Relaxed structures: MoRh6Ga

A uniaxial stress strained MoRh6Ga along [100]. Positive strain is tensile. Indices refer to the conventional cell of the ordered crystal (P4/mmm). On the cubic axes of the simpler crystal in which Ga and Mo aren't told apart, [100] is of the type <110>. The atoms and the rest of the lattice relaxed, so that the only stress is the imposed one.

MoRh6Ga (P4/mmm), relaxed in PBEsol:
{"group": "P4/mmm", "cell": {"a": 5.379, "c": 3.784}, "sites": [["Ga", "1c", 0.5, 0.5, 0], ["Mo", "1a", 0, 0, 0], ["Rh", "2f", 0, 0.5, 0], ["Rh", "4k", 0.247, 0.247, 0.5]]}

MoRh6Ga (P4/mmm), relaxed in HSE06:
{"group": "P4/mmm", "cell": {"a": 5.377, "c": 3.786}, "sites": [["Ga", "1c", 0.5, 0.5, 0], ["Mo", "1a", 0, 0, 0], ["Rh", "2f", 0, 0.5, 0], ["Rh", "4k", 0.2465, 0.2465, 0.5]]}

MoRh6Ga (P4/mmm), -1.2% uniaxial strain along [100], relaxed in r2SCAN:
{"group": "Pmmm", "cell": {"a": 3.824, "b": 5.339, "c": 5.409}, "sites": [["Ga", "1g", 0, 0.5, 0.5], ["Mo", "1a", 0, 0, 0], ["Rh", "1c", 0, 0, 0.5], ["Rh", "1e", 0, 0.5, 0], ["Rh", "4v", 0.5, 0.2476, 0.2469]]}

MoRh6Ga (P4/mmm), -1.2% uniaxial strain along [100], relaxed in PBEsol:
{"group": "Pmmm", "cell": {"a": 3.804, "b": 5.315, "c": 5.383}, "sites": [["Ga", "1g", 0, 0.5, 0.5], ["Mo", "1a", 0, 0, 0], ["Rh", "1c", 0, 0, 0.5], ["Rh", "1e", 0, 0.5, 0], ["Rh", "4v", 0.5, 0.2476, 0.2469]]}

MoRh6Ga (P4/mmm), -1.2% uniaxial strain along [100], relaxed in HSE06:
{"group": "Pmmm", "cell": {"a": 3.806, "b": 5.311, "c": 5.38}, "sites": [["Ga", "1g", 0, 0.5, 0.5], ["Mo", "1a", 0, 0, 0], ["Rh", "1c", 0, 0, 0.5], ["Rh", "1e", 0, 0.5, 0], ["Rh", "4v", 0.5, 0.2472, 0.2465]]}

MoRh6Ga (P4/mmm), +1.2% uniaxial strain along [100], relaxed in r2SCAN:
{"group": "Pmmm", "cell": {"a": 3.785, "b": 5.399, "c": 5.468}, "sites": [["Ga", "1g", 0, 0.5, 0.5], ["Mo", "1a", 0, 0, 0], ["Rh", "1c", 0, 0, 0.5], ["Rh", "1e", 0, 0.5, 0], ["Rh", "4v", 0.5, 0.2471, 0.2464]]}

MoRh6Ga (P4/mmm), +1.2% uniaxial strain along [100], relaxed in PBEsol:
{"group": "Pmmm", "cell": {"a": 3.765, "b": 5.375, "c": 5.444}, "sites": [["Ga", "1g", 0, 0.5, 0.5], ["Mo", "1a", 0, 0, 0], ["Rh", "1c", 0, 0, 0.5], ["Rh", "1e", 0, 0.5, 0], ["Rh", "4v", 0.5, 0.2471, 0.2464]]}

MoRh6Ga (P4/mmm), +1.2% uniaxial strain along [100], relaxed in HSE06:
{"group": "Pmmm", "cell": {"a": 3.767, "b": 5.372, "c": 5.44}, "sites": [["Ga", "1g", 0, 0.5, 0.5], ["Mo", "1a", 0, 0, 0], ["Rh", "1c", 0, 0, 0.5], ["Rh", "1e", 0, 0.5, 0], ["Rh", "4v", 0.5, 0.2466, 0.2458]]}

MoRh6Ga (P4/mmm), +2.4% uniaxial strain along [100], relaxed in r2SCAN:
{"group": "Pmmm", "cell": {"a": 3.765, "b": 5.395, "c": 5.533}, "sites": [["Ga", "1g", 0, 0.5, 0.5], ["Mo", "1a", 0, 0, 0], ["Rh", "1c", 0, 0, 0.5], ["Rh", "1e", 0, 0.5, 0], ["Rh", "4v", 0.5, 0.2473, 0.2456]]}

MoRh6Ga (P4/mmm), +2.4% uniaxial strain along [100], relaxed in PBEsol:
{"group": "Pmmm", "cell": {"a": 3.745, "b": 5.371, "c": 5.508}, "sites": [["Ga", "1g", 0, 0.5, 0.5], ["Mo", "1a", 0, 0, 0], ["Rh", "1c", 0, 0, 0.5], ["Rh", "1e", 0, 0.5, 0], ["Rh", "4v", 0.5, 0.2473, 0.2457]]}

MoRh6Ga (P4/mmm), +2.4% uniaxial strain along [100], relaxed in HSE06:
{"group": "Pmmm", "cell": {"a": 3.748, "b": 5.368, "c": 5.505}, "sites": [["Ga", "1g", 0, 0.5, 0.5], ["Mo", "1a", 0, 0, 0], ["Rh", "1c", 0, 0, 0.5], ["Rh", "1e", 0, 0.5, 0], ["Rh", "4v", 0.5, 0.2465, 0.2449]]}

MoRh6Ga (P4/mmm), +2.4% uniaxial strain along [100], other dimensions held, relaxed in r2SCAN:
{"group": "Pmmm", "cell": {"a": 3.805, "b": 5.404, "c": 5.533}, "sites": [["Ga", "1g", 0, 0.5, 0.5], ["Mo", "1a", 0, 0, 0], ["Rh", "1c", 0, 0, 0.5], ["Rh", "1e", 0, 0.5, 0], ["Rh", "4v", 0.5, 0.247, 0.2453]]}

MoRh6Ga (P4/mmm), +2.4% uniaxial strain along [100], other dimensions held, relaxed in PBEsol:
{"group": "Pmmm", "cell": {"a": 3.784, "b": 5.379, "c": 5.508}, "sites": [["Ga", "1g", 0, 0.5, 0.5], ["Mo", "1a", 0, 0, 0], ["Rh", "1c", 0, 0, 0.5], ["Rh", "1e", 0, 0.5, 0], ["Rh", "4v", 0.5, 0.247, 0.2454]]}

MoRh6Ga (P4/mmm), +2.4% uniaxial strain along [100], other dimensions held, relaxed in HSE06:
{"group": "Pmmm", "cell": {"a": 3.787, "b": 5.376, "c": 5.505}, "sites": [["Ga", "1g", 0, 0.5, 0.5], ["Mo", "1a", 0, 0, 0], ["Rh", "1c", 0, 0, 0.5], ["Rh", "1e", 0, 0.5, 0], ["Rh", "4v", 0.5, 0.2463, 0.2447]]}
